Relaxed structures: RaO

In RaO, a fraction x of the O atoms was replaced by S. Every composition used one cell of 8 atoms with 4 of these sites, and the atoms and the lattice relaxed.

RaO (P63/mmc), relaxed in r2SCAN+D4 (our DFT code):
{"group": "P6_3/mmc", "cell": {"a": 3.91, "c": 6.79}, "sites": [["O", "2a", 0, 0, 0], ["Ra", "2d", "1/3", "2/3", 0.75]]}

RaO (P63/mmc), relaxed in r2SCAN-L (VASP):
{"group": "P6_3/mmc", "cell": {"a": 3.918, "c": 6.808}, "sites": [["O", "2a", 0, 0, 0], ["Ra", "2d", "1/3", "2/3", 0.75]]}

RaO (P63/mmc), relaxed in HISS (our DFT code):
{"group": "P6_3/mmc", "cell": {"a": 3.9, "c": 6.764}, "sites": [["O", "2a", 0, 0, 0], ["Ra", "2c", "1/3", "2/3", 0.25]]}

Ra4SO3 (C2/m), relaxed in PBEsol (our DFT code):
{"group": "C2/m", "cell": {"a": 15.249, "b": 3.873, "c": 7.658, "beta": 110.67}, "sites": [["O", "2d", 0, 0.5, 0.5], ["O", "4i", 0.2326, 0.5, 0.6864], ["Ra", "4i", 0.1132, 0, 0.7294], ["Ra", "4i", 0.1422, 0.5, 0.3055], ["S", "2a", 0, 0, 0]]}

Ra4SO3 (C2/m), relaxed in r2SCAN+D4 (our DFT code):
{"group": "C2/m", "cell": {"a": 15.44, "b": 3.918, "c": 7.677, "beta": 111.05}, "sites": [["O", "2d", 0, 0.5, 0.5], ["O", "4i", 0.2333, 0.5, 0.6898], ["Ra", "4i", 0.1143, 0, 0.7317], ["Ra", "4i", 0.1422, 0.5, 0.3057], ["S", "2a", 0, 0, 0]]}

Ra4SO3 (C2/m), relaxed in HISS (our DFT code):
{"group": "C2/m", "cell": {"a": 15.338, "b": 3.897, "c": 7.734, "beta": 110.22}, "sites": [["O", "2d", 0, 0.5, 0.5], ["O", "4i", 0.2317, 0.5, 0.6837], ["Ra", "4i", 0.1121, 0, 0.7257], ["Ra", "4i", 0.1432, 0.5, 0.3046], ["S", "2a", 0, 0, 0]]}

Ra4SO3 (C2/m), relaxed in HSE06 (our DFT code):
{"group": "C2/m", "cell": {"a": 15.379, "b": 3.906, "c": 7.759, "beta": 110.21}, "sites": [["O", "2d", 0, 0.5, 0.5], ["O", "4i", 0.2315, 0.5, 0.6832], ["Ra", "4i", 0.1117, 0, 0.7253], ["Ra", "4i", 0.1436, 0.5, 0.3042], ["S", "2a", 0, 0, 0]]}

Ra2SO (Imm2), relaxed in PBEsol (our DFT code):
{"group": "Imm2", "cell": {"a": 4.058, "b": 15.232, "c": 7.464}, "sites": [["O", "4d", 0, 0.3929, 0.0292], ["Ra", "2a", 0, 0, 0.3562], ["Ra", "2b", 0, 0.5, 0.3219], ["Ra", "4d", 0, 0.2149, 0.6202], ["S", "4d", 0, 0.1325, 0.0116]]}

Ra2SO (Imm2), relaxed in r2SCAN+D4 (our DFT code):
{"group": "Imm2", "cell": {"a": 4.108, "b": 15.43, "c": 7.506}, "sites": [["O", "4d", 0, 0.3934, 0.0302], ["Ra", "2a", 0, 0, 0.3566], ["Ra", "2b", 0, 0.5, 0.3225], ["Ra", "4d", 0, 0.2143, 0.6177], ["S", "4d", 0, 0.133, 0.0125]]}

Ra2SO (Imm2), relaxed in r2SCAN-L (VASP):
{"group": "Imm2", "cell": {"a": 4.112, "b": 15.395, "c": 7.529}, "sites": [["O", "4d", 0, 0.3929, 0.9698], ["Ra", "2a", 0, 0, 0.6442], ["Ra", "2b", 0, 0.5, 0.6775], ["Ra", "4d", 0, 0.2154, 0.3809], ["S", "4d", 0, 0.1328, 0.9885]]}

Ra2SO (Imm2), relaxed in HISS (our DFT code):
{"group": "Imm2", "cell": {"a": 4.094, "b": 15.386, "c": 7.521}, "sites": [["O", "4d", 0, 0.3939, 0.9684], ["Ra", "2a", 0, 0, 0.6432], ["Ra", "2b", 0, 0.5, 0.6772], ["Ra", "4d", 0, 0.2135, 0.3832], ["S", "4d", 0, 0.1334, 0.9882]]}

Ra2SO (Imm2), relaxed in HSE06 (our DFT code):
{"group": "Imm2", "cell": {"a": 4.103, "b": 15.413, "c": 7.547}, "sites": [["O", "4d", 0, 0.3936, 0.0318], ["Ra", "2a", 0, 0, 0.3561], ["Ra", "2b", 0, 0.5, 0.3226], ["Ra", "4d", 0, 0.2137, 0.6174], ["S", "4d", 0, 0.1333, 0.0115]]}

Ra4S3O (C2/m), relaxed in PBEsol (our DFT code):
{"group": "C2/m", "cell": {"a": 16.882, "b": 4.299, "c": 7.527, "beta": 116.02}, "sites": [["O", "2a", 0, 0, 0], ["Ra", "4i", 0.1143, 0.5, 0.2635], ["Ra", "4i", 0.1204, 0, 0.8069], ["S", "2d", 0, 0.5, 0.5], ["S", "4i", 0.246, 0.5, 0.7406]]}

Ra4S3O (C2/m), relaxed in r2SCAN+D4 (our DFT code):
{"group": "C2/m", "cell": {"a": 17.095, "b": 4.348, "c": 7.604, "beta": 115.89}, "sites": [["O", "2a", 0, 0, 0], ["Ra", "4i", 0.1143, 0.5, 0.2635], ["Ra", "4i", 0.1204, 0, 0.8065], ["S", "2d", 0, 0.5, 0.5], ["S", "4i", 0.2465, 0.5, 0.7418]]}

Ra4S3O (C2/m), relaxed in HISS (our DFT code):
{"group": "C2/m", "cell": {"a": 17.025, "b": 4.345, "c": 7.596, "beta": 115.93}, "sites": [["O", "2a", 0, 0, 0], ["Ra", "4i", 0.1144, 0.5, 0.2637], ["Ra", "4i", 0.1203, 0, 0.8061], ["S", "2d", 0, 0.5, 0.5], ["S", "4i", 0.2469, 0.5, 0.7429]]}

Ra4S3O (C2/m), relaxed in HSE06 (our DFT code):
{"group": "C2/m", "cell": {"a": 17.066, "b": 4.358, "c": 7.618, "beta": 115.95}, "sites": [["O", "2a", 0, 0, 0], ["Ra", "4i", 0.1146, 0.5, 0.2643], ["Ra", "4i", 0.1205, 0, 0.8057], ["S", "2d", 0, 0.5, 0.5], ["S", "4i", 0.2471, 0.5, 0.7433]]}

RaS (P63/mmc), relaxed in r2SCAN (our DFT code):
{"group": "P6_3/mmc", "cell": {"a": 4.539, "c": 7.99}, "sites": [["Ra", "2d", "1/3", "2/3", 0.75], ["S", "2a", 0, 0, 0]]}

RaS (P63/mmc), relaxed in PBEsol (our DFT code):
{"group": "P6_3/mmc", "cell": {"a": 4.47, "c": 7.855}, "sites": [["Ra", "2d", "1/3", "2/3", 0.75], ["S", "2a", 0, 0, 0]]}

RaS (P63/mmc), relaxed in r2SCAN+D4 (our DFT code):
{"group": "P6_3/mmc", "cell": {"a": 4.519, "c": 7.968}, "sites": [["Ra", "2d", "1/3", "2/3", 0.75], ["S", "2a", 0, 0, 0]]}

RaS (P63/mmc), relaxed in HISS (our DFT code):
{"group": "P6_3/mmc", "cell": {"a": 4.517, "c": 7.931}, "sites": [["Ra", "2c", "1/3", "2/3", 0.25], ["S", "2a", 0, 0, 0]]}

RaS (P63/mmc), relaxed in HSE06 (our DFT code):
{"group": "P6_3/mmc", "cell": {"a": 4.527, "c": 7.944}, "sites": [["Ra", "2c", "1/3", "2/3", 0.25], ["S", "2a", 0, 0, 0]]}
